Relaxed structures from a DFT study of Sb on Mo's site at the 1/2⟨111⟩ screw dislocation in Mo (Im-3m)

They can include metastable forms and reference structures, such as a clean host or a free molecule. Learned potentials proposed many of the starting structures, and made any amorphous part.

The defect in the dipole's cell (Mo692Sb), relaxed in PBEsol with the first 510 atoms held:
693
Lattice="26.8772 -24.396 1.3538 26.8772 24.396 -1.3538 0 0 8.1315" pbc="T T T"
Mo 27.551 21.079 -1.038
Mo 37.763 12.198 -0.619
Mo 18.612 9.994 -0.378
Mo 33.944 9.976 -0.445
Mo 33.944 14.419 -0.445
Mo 18.619 5.584 -0.28
Mo 22.465 7.778 -0.258
Mo 30.125 7.75 -0.296
Mo 26.304 9.98 -0.275
Mo 22.466 12.197 -0.3
Mo 30.128 12.197 -0.337
Mo 26.304 14.414 -0.275
Mo 22.464 16.616 -0.258
Mo 30.125 16.645 -0.294
Mo 30.104 3.303 -0.164
Mo 26.291 5.543 -0.197
Mo 26.291 18.851 -0.195
Mo 30.104 21.093 -0.162
Mo 18.591 1.157 -0.052
Mo 9.552 3.385 -0.087
Mo 22.445 3.35 -0.132
Mo 26.25 1.105 -0.048
Mo 26.25 23.29 -0.046
Mo 9.573 7.785 0.066
Mo 18.54 -3.298 0.217
Mo 14.756 -1.093 0.219
Mo 40.31 7.77 0.152
Mo 13.46 5.582 0.335
Mo 13.452 9.99 0.295
Mo 36.489 9.981 0.348
Mo 36.489 14.414 0.348
Mo 4.481 -1.073 0.375
Mo 50.574 -1.123 0.409
Mo 14.707 -5.544 0.492
Mo 8.275 1.167 0.533
Mo 17.328 7.789 0.514
Mo 32.672 7.75 0.537
Mo 32.672 12.197 0.495
Mo 32.671 16.646 0.538
Mo 4.43 3.369 0.609
Mo 21.183 9.991 0.593
Mo 28.854 9.975 0.601
Mo 25.027 12.197 0.622
Mo 21.183 14.403 0.593
Mo 28.854 14.42 0.602
Mo 10.887 -7.77 0.749
Mo 13.476 1.164 0.683
Mo 17.332 3.379 0.684
Mo 28.844 5.531 0.683
Mo 46.68 5.524 0.719
Mo 21.181 5.573 0.682
Mo 25.023 7.767 0.661
Mo 25.022 16.627 0.661
Mo 28.843 18.864 0.685
Mo 10.882 -3.336 0.824
Mo 28.804 1.088 0.845
Mo 24.998 3.333 0.777
Mo 8.274 5.585 0.841
Mo 24.997 21.062 0.779
Mo 24.946 -1.106 0.948
Mo 21.143 1.14 0.86
Mo 42.856 7.758 0.922
Mo 7.066 -5.528 0.996
Mo 17.288 -1.068 1.019
Mo 24.905 -18.852 1.096
Mo 24.905 -5.544 1.097
Mo 21.092 -3.304 1.065
Mo 12.16 3.405 1.129
Mo 12.16 7.783 1.13
Mo 39.037 9.986 1.128
Mo 32.578 -18.811 1.182
Mo 21.071 -16.646 1.194
Mo 28.732 -16.617 1.158
Mo 24.893 -14.415 1.175
Mo 21.069 -12.198 1.237
Mo 28.731 -12.198 1.2
Mo 24.893 -9.98 1.175
Mo 21.071 -7.75 1.196
Mo 28.732 -7.779 1.159
Mo 7.031 -1.067 1.238
Mo 17.253 -14.42 1.345
Mo 32.585 -14.402 1.279
Mo 17.252 -9.977 1.346
Mo 17.254 -5.528 1.26
Mo 35.217 7.758 1.334
Mo 16.033 9.992 1.327
Mo 35.216 12.198 1.302
Mo 35.217 16.638 1.335
Mo 13.438 -3.337 1.432
Mo 3.176 1.141 1.397
Mo 49.269 1.088 1.41
Mo 16.046 5.584 1.418
Mo 31.4 9.973 1.448
Mo 31.4 14.422 1.449
Mo 13.434 -12.198 1.52
Mo 13.433 -7.771 1.506
Mo 31.394 5.524 1.536
Mo 19.9 7.787 1.502
Mo 23.747 9.985 1.53
Mo 19.897 12.197 1.456
Mo 27.58 12.197 1.513
Mo 23.747 14.409 1.53
Mo 31.394 18.871 1.538
Mo 10.846 1.166 1.581
Mo 6.988 3.379 1.576
Mo 19.891 3.368 1.649
Mo 23.737 5.558 1.61
Mo 27.576 7.757 1.552
Mo 27.576 16.637 1.553
Mo 23.736 18.836 1.611
Mo 16.045 1.166 1.726
Mo 27.551 3.316 1.671
Mo 27.551 21.079 1.672
Mo 27.5 -23.273 1.845
Mo 9.613 -5.544 1.763
Mo 27.5 -1.123 1.845
Mo 23.697 1.122 1.766
Mo 23.645 -21.079 1.938
Mo 23.645 -3.317 1.94
Mo 19.838 -1.074 1.882
Mo 10.861 5.582 1.923
Mo 41.585 9.981 1.909
Mo 27.46 -18.837 2
Mo 27.46 -5.559 2.001
Mo 5.78 -3.297 2.04
Mo 9.564 -1.092 2.039
Mo 23.621 -16.638 2.058
Mo 31.297 -16.608 2.109
Mo 27.449 -14.409 2.081
Mo 23.616 -12.198 2.098
Mo 27.449 -9.986 2.081
Mo 23.62 -7.758 2.059
Mo 19.802 -5.525 2.075
Mo 15.989 -3.308 2.129
Mo 37.763 7.77 2.105
Mo 37.763 12.198 2.091
Mo 19.796 -14.423 2.162
Mo 31.3 -12.198 2.155
Mo 19.796 -9.974 2.163
Mo 1.927 -1.089 2.201
Mo 14.747 7.785 2.193
Mo 35.164 -14.403 2.285
Mo 15.981 -12.198 2.309
Mo 15.98 -7.759 2.277
Mo 51.823 1.105 2.303
Mo 5.729 1.157 2.31
Mo 14.768 3.384 2.347
Mo 18.612 9.994 2.332
Mo 33.944 9.976 2.265
Mo 33.944 14.419 2.266
Mo 47.969 3.303 2.419
Mo 18.619 5.584 2.431
Mo 30.125 7.75 2.415
Mo 26.304 9.98 2.436
Mo 22.466 12.197 2.411
Mo 30.128 12.197 2.373
Mo 26.304 14.414 2.436
Mo 30.125 16.645 2.417
Mo 12.16 -9.986 2.483
Mo 12.16 -5.555 2.483
Mo 12.159 -1.109 2.486
Mo 30.104 3.303 2.546
Mo 26.291 5.543 2.514
Mo 22.465 7.778 2.452
Mo 22.464 16.616 2.452
Mo 26.291 18.851 2.515
Mo 30.104 21.093 2.549
Mo 9.552 3.385 2.624
Mo 22.445 3.35 2.579
Mo 26.25 1.105 2.663
Mo 18.591 1.157 2.659
Mo 26.25 23.29 2.665
Mo 26.199 -21.062 2.832
Mo 8.331 -3.307 2.838
Mo 26.198 -3.333 2.834
Mo 22.392 -1.089 2.766
Mo 9.573 7.785 2.777
Mo 22.353 -18.865 2.926
Mo 30.016 -18.822 2.929
Mo 26.174 -16.628 2.949
Mo 26.174 -7.768 2.95
Mo 22.352 -5.531 2.928
Mo 18.54 -3.298 2.928
Mo 14.756 -1.093 2.93
Mo 40.31 7.77 2.862
Mo 22.342 -14.42 3.009
Mo 30.013 -14.404 3.018
Mo 26.17 -12.198 2.989
Mo 22.342 -9.975 3.01
Mo 30.013 -9.992 3.018
Mo 13.46 5.582 3.046
Mo 13.452 9.99 3.005
Mo 18.525 -16.647 3.072
Mo 33.869 -16.606 3.099
Mo 18.525 -12.198 3.116
Mo 18.525 -7.75 3.074
Mo 4.481 -1.073 3.086
Mo 50.574 -1.123 3.12
Mo 36.489 9.981 3.058
Mo 36.489 14.414 3.059
Mo 14.707 -5.544 3.203
Mo 8.275 1.167 3.243
Mo 17.328 7.789 3.224
Mo 32.672 7.75 3.247
Mo 32.672 12.197 3.205
Mo 32.671 16.646 3.249
Mo 37.745 -14.406 3.317
Mo 14.708 -9.982 3.263
Mo 4.43 3.369 3.32
Mo 21.183 9.991 3.303
Mo 28.854 9.975 3.312
Mo 25.027 12.197 3.332
Mo 21.183 14.403 3.303
Mo 28.854 14.42 3.313
Mo 13.476 1.164 3.394
Mo 17.332 3.379 3.394
Mo 28.844 5.531 3.393
Mo 46.68 5.524 3.429
Mo 21.181 5.573 3.393
Mo 25.023 7.767 3.371
Mo 25.022 16.627 3.372
Mo 28.844 18.864 3.396
Mo 10.887 -7.77 3.459
Mo 10.882 -3.336 3.535
Mo 24.998 3.333 3.488
Mo 24.997 21.062 3.489
Mo 21.143 1.14 3.571
Mo 28.804 1.088 3.556
Mo 8.274 5.585 3.552
Mo 42.856 7.758 3.633
Mo 28.753 -21.045 3.743
Mo 7.066 -5.528 3.707
Mo 17.288 -1.068 3.73
Mo 24.946 -1.106 3.658
Mo 24.905 -18.852 3.806
Mo 24.905 -5.544 3.808
Mo 21.092 -3.304 3.775
Mo 12.16 3.405 3.839
Mo 12.16 7.783 3.84
Mo 39.037 9.986 3.839
Mo 32.578 -18.811 3.893
Mo 21.071 -16.646 3.905
Mo 28.732 -16.617 3.869
Mo 24.893 -14.415 3.885
Mo 21.069 -12.198 3.948
Mo 28.731 -12.198 3.911
Mo 24.893 -9.98 3.886
Mo 21.071 -7.75 3.906
Mo 28.732 -7.779 3.869
Mo 7.031 -1.067 3.949
Mo 32.585 -14.402 3.989
Mo 17.254 -5.528 3.97
Mo 35.217 7.758 4.045
Mo 16.033 9.992 4.037
Mo 35.216 12.198 4.013
Mo 35.217 16.638 4.045
Mo 17.253 -14.42 4.055
Mo 17.253 -9.977 4.056
Mo 13.438 -3.337 4.143
Mo 3.176 1.141 4.108
Mo 49.269 1.088 4.12
Mo 16.046 5.584 4.129
Mo 13.434 -12.198 4.23
Mo 13.433 -7.771 4.217
Mo 31.394 5.524 4.246
Mo 19.9 7.787 4.213
Mo 23.747 9.985 4.24
Mo 31.4 9.973 4.158
Mo 19.897 12.197 4.166
Mo 27.58 12.197 4.223
Mo 23.747 14.409 4.24
Mo 31.4 14.422 4.159
Mo 31.394 18.871 4.248
Mo 10.846 1.166 4.292
Mo 6.988 3.379 4.286
Mo 23.737 5.558 4.321
Mo 27.576 7.757 4.262
Mo 27.576 16.637 4.264
Mo 23.736 18.836 4.321
Mo 16.045 1.166 4.437
Mo 27.551 3.316 4.381
Mo 19.891 3.368 4.359
Mo 27.551 21.079 4.383
Mo 9.613 -5.544 4.473
Mo 23.697 1.122 4.476
Mo 27.5 -23.273 4.556
Mo 23.645 -21.079 4.649
Mo 19.838 -1.074 4.593
Mo 27.5 -1.123 4.556
Mo 10.861 5.582 4.634
Mo 41.585 9.981 4.619
Mo 27.46 -18.837 4.71
Mo 27.46 -5.559 4.711
Mo 23.645 -3.317 4.651
Mo 9.564 -1.092 4.749
Mo 23.621 -16.638 4.768
Mo 31.297 -16.608 4.82
Mo 27.449 -14.409 4.792
Mo 23.616 -12.198 4.809
Mo 27.449 -9.986 4.792
Mo 23.62 -7.758 4.77
Mo 19.802 -5.525 4.785
Mo 5.78 -3.298 4.751
Mo 15.989 -3.308 4.839
Mo 37.763 7.77 4.815
Mo 37.763 12.198 4.802
Mo 19.796 -14.423 4.873
Mo 31.3 -12.198 4.865
Mo 19.796 -9.974 4.874
Mo 1.927 -1.089 4.911
Mo 14.747 7.785 4.903
Mo 35.164 -14.403 4.996
Mo 15.981 -12.198 5.019
Mo 15.98 -7.759 4.987
Mo 51.823 1.105 5.013
Mo 5.729 1.157 5.021
Mo 18.612 9.994 5.043
Mo 33.944 9.976 4.976
Mo 33.944 14.419 4.976
Mo 47.969 3.303 5.129
Mo 14.768 3.384 5.058
Mo 18.619 5.584 5.141
Mo 30.125 7.75 5.125
Mo 26.304 9.98 5.146
Mo 22.466 12.197 5.121
Mo 30.128 12.197 5.084
Mo 26.304 14.414 5.146
Mo 30.125 16.645 5.127
Mo 12.16 -9.986 5.193
Mo 12.16 -5.555 5.193
Mo 12.159 -1.109 5.196
Mo 26.291 5.543 5.224
Mo 22.465 7.778 5.163
Mo 22.464 16.616 5.163
Mo 26.291 18.851 5.226
Mo 30.104 3.303 5.257
Mo 9.552 3.385 5.334
Mo 22.445 3.35 5.289
Mo 30.104 21.093 5.259
Mo 26.25 1.105 5.373
Mo 18.591 1.157 5.369
Mo 26.25 23.29 5.375
Mo 26.199 -21.062 5.543
Mo 8.331 -3.307 5.549
Mo 26.198 -3.333 5.544
Mo 22.392 -1.089 5.476
Mo 9.573 7.785 5.487
Mo 22.353 -18.865 5.636
Mo 30.016 -18.822 5.64
Mo 22.352 -5.531 5.639
Mo 18.54 -3.298 5.638
Mo 14.756 -1.093 5.64
Mo 40.31 7.77 5.573
Mo 26.174 -16.628 5.66
Mo 22.342 -14.42 5.719
Mo 30.013 -14.404 5.729
Mo 26.17 -12.198 5.7
Mo 22.342 -9.975 5.72
Mo 30.013 -9.992 5.729
Mo 26.174 -7.768 5.661
Mo 13.452 9.99 5.716
Mo 18.525 -16.647 5.783
Mo 33.869 -16.606 5.809
Mo 18.525 -12.198 5.827
Mo 18.525 -7.75 5.785
Mo 4.481 -1.073 5.796
Mo 50.574 -1.123 5.83
Mo 13.46 5.582 5.756
Mo 36.489 9.981 5.769
Mo 36.489 14.414 5.769
Mo 14.707 -5.544 5.913
Mo 17.328 7.789 5.935
Mo 32.672 12.197 5.916
Mo 37.745 -14.406 6.027
Mo 14.708 -9.982 5.973
Mo 8.275 1.167 5.954
Mo 4.43 3.369 6.03
Mo 32.672 7.75 5.958
Mo 21.183 9.991 6.014
Mo 28.854 9.975 6.022
Mo 25.027 12.197 6.043
Mo 21.183 14.403 6.014
Mo 28.854 14.42 6.024
Mo 32.671 16.646 5.96
Mo 13.476 1.164 6.105
Mo 17.332 3.379 6.105
Mo 28.844 5.531 6.104
Mo 46.68 5.524 6.14
Mo 21.181 5.573 6.103
Mo 25.023 7.767 6.082
Mo 25.022 16.627 6.083
Mo 28.844 18.864 6.107
Mo 10.887 -7.77 6.17
Mo 10.882 -3.336 6.245
Mo 24.998 3.333 6.198
Mo 24.997 21.062 6.2
Mo 21.143 1.14 6.281
Mo 28.804 1.088 6.266
Mo 8.274 5.585 6.262
Mo 42.856 7.758 6.343
Mo 7.066 -5.528 6.417
Mo 17.288 -1.068 6.44
Mo 24.946 -1.106 6.369
Mo 28.753 -21.045 6.454
Mo 24.905 -18.852 6.517
Mo 24.905 -5.544 6.518
Mo 21.092 -3.304 6.486
Mo 39.037 9.986 6.549
Mo 32.578 -18.811 6.603
Mo 21.071 -16.646 6.615
Mo 28.732 -16.617 6.579
Mo 24.893 -14.415 6.596
Mo 28.731 -12.198 6.621
Mo 24.893 -9.98 6.596
Mo 21.071 -7.75 6.617
Mo 28.732 -7.779 6.58
Mo 12.16 3.405 6.55
Mo 12.16 7.783 6.551
Mo 32.585 -14.402 6.7
Mo 21.069 -12.198 6.658
Mo 17.254 -5.528 6.681
Mo 7.031 -1.067 6.659
Mo 16.033 9.992 6.748
Mo 35.216 12.198 6.724
Mo 17.253 -14.42 6.766
Mo 17.253 -9.977 6.767
Mo 3.176 1.141 6.819
Mo 49.269 1.088 6.83
Mo 16.046 5.584 6.839
Mo 35.217 7.758 6.756
Mo 35.217 16.638 6.756
Mo 13.434 -12.198 6.941
Mo 13.433 -7.771 6.927
Mo 13.438 -3.337 6.854
Mo 19.9 7.787 6.924
Mo 31.4 9.973 6.869
Mo 19.897 12.197 6.877
Mo 27.58 12.197 6.934
Mo 31.4 14.422 6.87
Mo 10.846 1.166 7.003
Mo 6.988 3.379 6.997
Mo 31.394 5.524 6.957
Mo 23.737 5.558 7.032
Mo 27.576 7.757 6.973
Mo 23.747 9.985 6.951
Mo 23.747 14.409 6.951
Mo 27.576 16.637 6.974
Mo 23.736 18.836 7.032
Mo 31.394 18.871 6.959
Mo 16.045 1.166 7.148
Mo 27.551 3.316 7.092
Mo 19.891 3.368 7.07
Mo 9.613 -5.544 7.184
Mo 23.697 1.122 7.187
Mo 27.5 -23.273 7.266
Mo 19.838 -1.074 7.304
Mo 27.5 -1.123 7.266
Mo 10.861 5.582 7.345
Mo 41.585 9.981 7.329
Mo 23.645 -21.079 7.359
Mo 27.46 -18.837 7.421
Mo 27.46 -5.559 7.421
Mo 23.645 -3.317 7.361
Mo 23.621 -16.638 7.479
Mo 31.297 -16.608 7.53
Mo 27.449 -14.409 7.502
Mo 23.616 -12.198 7.519
Mo 27.449 -9.986 7.502
Mo 23.62 -7.758 7.48
Mo 19.802 -5.525 7.496
Mo 5.78 -3.297 7.462
Mo 15.989 -3.308 7.55
Mo 9.564 -1.092 7.46
Mo 37.763 7.77 7.526
Mo 19.796 -14.423 7.583
Mo 31.3 -12.198 7.575
Mo 19.796 -9.974 7.584
Mo 1.927 -1.089 7.622
Mo 14.747 7.785 7.614
Mo 35.164 -14.403 7.705
Mo 15.981 -12.198 7.729
Mo 15.98 -7.759 7.698
Mo 51.823 1.105 7.724
Mo 5.729 1.157 7.732
Mo 47.969 3.303 7.84
Mo 14.768 3.384 7.769
Mo 12.16 -9.986 7.904
Mo 12.16 -5.555 7.904
Mo 12.159 -1.109 7.907
Mo 22.392 -1.089 8.187
Mo 26.199 -21.062 8.253
Mo 22.353 -18.865 8.346
Mo 22.352 -5.531 8.349
Mo 8.33 -3.307 8.26
Mo 26.198 -3.333 8.254
Mo 30.016 -18.822 8.35
Mo 26.174 -16.628 8.37
Mo 22.342 -14.42 8.429
Mo 30.013 -14.404 8.439
Mo 26.17 -12.198 8.41
Mo 22.342 -9.975 8.43
Mo 30.013 -9.992 8.439
Mo 26.174 -7.768 8.371
Mo 18.525 -16.647 8.493
Mo 33.869 -16.606 8.519
Mo 18.525 -12.198 8.537
Mo 18.525 -7.75 8.495
Mo 37.745 -14.406 8.737
Mo 14.708 -9.982 8.684
Mo 28.753 -21.045 9.164
Mo 14.743 12.194 -0.548
Mo 18.614 14.4 -0.376
Mo 44.133 5.53 -0.094
Mo 37.681 -1.093 0.12
Mo 40.314 3.346 0.078
Mo 33.867 -3.381 0.204
Mo 46.762 -3.369 0.302
Mo 42.925 -1.153 0.395
Mo 36.489 5.547 0.406
Mo 46.716 1.073 0.53
Mo 17.323 12.196 0.468
Mo 37.742 -10.001 0.605
Mo 37.727 -5.663 0.584
Mo 36.437 1.108 0.673
Mo 32.653 3.3 0.68
Mo 21.18 18.822 0.686
Mo 41.633 -7.801 0.841
Mo 42.871 3.312 0.775
Mo 32.608 -1.158 0.939
Mo 41.682 -3.376 1.048
Mo 28.754 -3.349 1.029
Mo 45.496 -5.585 1.08
Mo 39.043 1.128 1.128
Mo 39.037 5.56 1.128
Mo 32.578 -5.585 1.172
Mo 36.469 -3.379 1.214
Mo 49.322 -3.35 1.225
Mo 32.582 -9.996 1.275
Mo 45.467 -1.157 1.313
Mo 16.037 14.398 1.329
Mo 36.453 -12.202 1.448
Mo 36.442 -7.806 1.416
Mo 35.202 3.315 1.481
Mo 19.9 16.609 1.506
Mo 41.638 1.111 1.58
Mo 45.419 3.299 1.574
Mo 40.331 -10 1.65
Mo 40.356 -5.602 1.709
Mo 31.359 1.073 1.724
Mo 44.207 -7.793 1.873
Mo 35.152 -1.163 1.864
Mo 41.585 5.547 1.851
Mo 31.309 -3.369 1.953
Mo 31.296 -7.787 2.106
Mo 44.204 -3.379 2.055
Mo 35.15 -5.587 2.178
Mo 40.383 -1.107 2.156
Mo 48.02 -1.142 2.218
Mo 37.757 3.343 2.176
Mo 14.743 12.192 2.16
Mo 35.156 -10.001 2.284
Mo 33.943 5.527 2.349
Mo 18.617 14.398 2.332
Mo 44.169 1.071 2.383
Mo 39.037 -12.202 2.483
Mo 39.042 -7.8 2.487
Mo 39.072 -3.408 2.55
Mo 33.91 1.07 2.58
Mo 44.132 5.53 2.617
Mo 30.054 -1.14 2.744
Mo 42.936 -5.593 2.792
Mo 40.319 3.345 2.79
Mo 30.015 -5.574 2.923
Mo 33.88 -3.379 2.898
Mo 37.724 -1.138 2.851
Mo 46.767 -3.369 3.014
Mo 33.874 -12.199 3.141
Mo 33.867 -7.792 3.088
Mo 42.928 -1.157 3.11
Mo 36.49 5.547 3.116
Mo 46.716 1.073 3.242
Mo 17.322 12.197 3.18
Mo 37.741 -9.996 3.313
Mo 37.732 -5.599 3.268
Mo 36.442 1.093 3.384
Mo 32.653 3.299 3.391
Mo 21.181 18.821 3.398
Mo 41.624 -7.786 3.546
Mo 42.869 3.312 3.487
Mo 41.656 -3.38 3.741
Mo 28.753 -3.35 3.74
Mo 32.607 -1.16 3.651
Mo 45.493 -5.582 3.79
Mo 39.037 1.132 3.837
Mo 39.037 5.558 3.839
Mo 32.58 -5.581 3.883
Mo 36.418 -3.38 3.931
Mo 49.32 -3.351 3.935
Mo 32.579 -9.997 3.988
Mo 45.467 -1.16 4.023
Mo 16.04 14.394 4.037
Mo 36.449 -7.785 4.127
Mo 36.454 -12.203 4.161
Mo 35.205 3.312 4.189
Mo 19.9 16.607 4.215
Mo 41.632 1.091 4.29
Mo 45.42 3.299 4.284
Mo 40.332 -9.995 4.361
Mo 40.341 -5.599 4.405
Mo 31.358 1.073 4.433
Mo 44.207 -7.793 4.586
Mo 35.146 -1.156 4.563
Mo 41.584 5.547 4.561
Mo 31.306 -3.368 4.661
Mo 31.296 -7.786 4.815
Mo 44.193 -3.379 4.776
Mo 40.348 -1.142 4.818
Mo 35.137 -5.592 4.881
Mo 48.02 -1.14 4.93
Mo 37.755 3.346 4.886
Mo 14.743 12.193 4.873
Mo 35.159 -9.998 4.991
Mo 18.615 14.399 5.045
Mo 39.002 -3.409 5.126
Mo 44.164 1.07 5.094
Mo 33.942 5.53 5.059
Mo 39.037 -12.202 5.192
Mo 39.031 -7.8 5.186
Mo 33.905 1.072 5.292
Mo 44.131 5.527 5.327
Mo 42.924 -5.588 5.495
Mo 30.055 -1.141 5.457
Mo 37.69 -1.105 5.513
Mo 40.316 3.342 5.5
Mo 30.016 -5.573 5.635
Mo 33.869 -3.379 5.618
Mo 46.764 -3.369 5.721
Mo 33.866 -7.793 5.801
Mo 42.922 -1.164 5.809
Mo 36.488 5.548 5.826
Mo 33.874 -12.199 5.853
Mo 17.324 12.193 5.89
Mo 37.742 -9.999 6.024
Mo 37.718 -5.602 5.964
Mo 46.715 1.072 5.951
Mo 36.436 1.112 6.094
Mo 32.654 3.299 6.101
Mo 21.181 18.822 6.107
Mo 42.872 3.315 6.194
Mo 41.632 -7.806 6.257
Mo 32.607 -1.157 6.361
Mo 45.495 -5.586 6.502
Mo 41.604 -3.378 6.459
Mo 28.751 -3.349 6.45
Mo 39.032 1.128 6.546
Mo 39.036 5.56 6.549
Mo 32.577 -5.584 6.594
Mo 36.393 -3.377 6.625
Mo 49.319 -3.35 6.646
Mo 32.583 -9.995 6.697
Mo 45.466 -1.158 6.734
Mo 16.036 14.4 6.75
Mo 36.44 -7.801 6.832
Mo 36.454 -12.202 6.869
Mo 35.203 3.313 6.901
Mo 19.902 16.607 6.926
Mo 41.637 1.107 7.002
Mo 45.421 3.3 6.995
Mo 40.332 -10.001 7.069
Mo 40.346 -5.663 7.089
Mo 31.358 1.074 7.144
Mo 44.207 -7.793 7.292
Mo 35.149 -1.152 7.279
Mo 41.584 5.546 7.271
Mo 31.311 -3.368 7.372
Mo 31.295 -7.788 7.526
Mo 44.206 -3.381 7.469
Mo 35.141 -5.592 7.598
Mo 40.392 -1.094 7.55
Mo 48.02 -1.142 7.64
Mo 37.76 3.346 7.598
Mo 35.16 -9.996 7.702
Mo 44.168 1.071 7.802
Mo 33.941 5.53 7.77
Mo 39.037 -12.203 7.903
Mo 39.037 -7.823 7.902
Sb 39.037 -3.423 7.904
Mo 33.906 1.071 8.004
Mo 42.931 -5.592 8.206
Mo 30.055 -1.141 8.167
Mo 30.016 -5.573 8.345
Mo 33.866 -7.792 8.513
Mo 33.873 -12.202 8.562
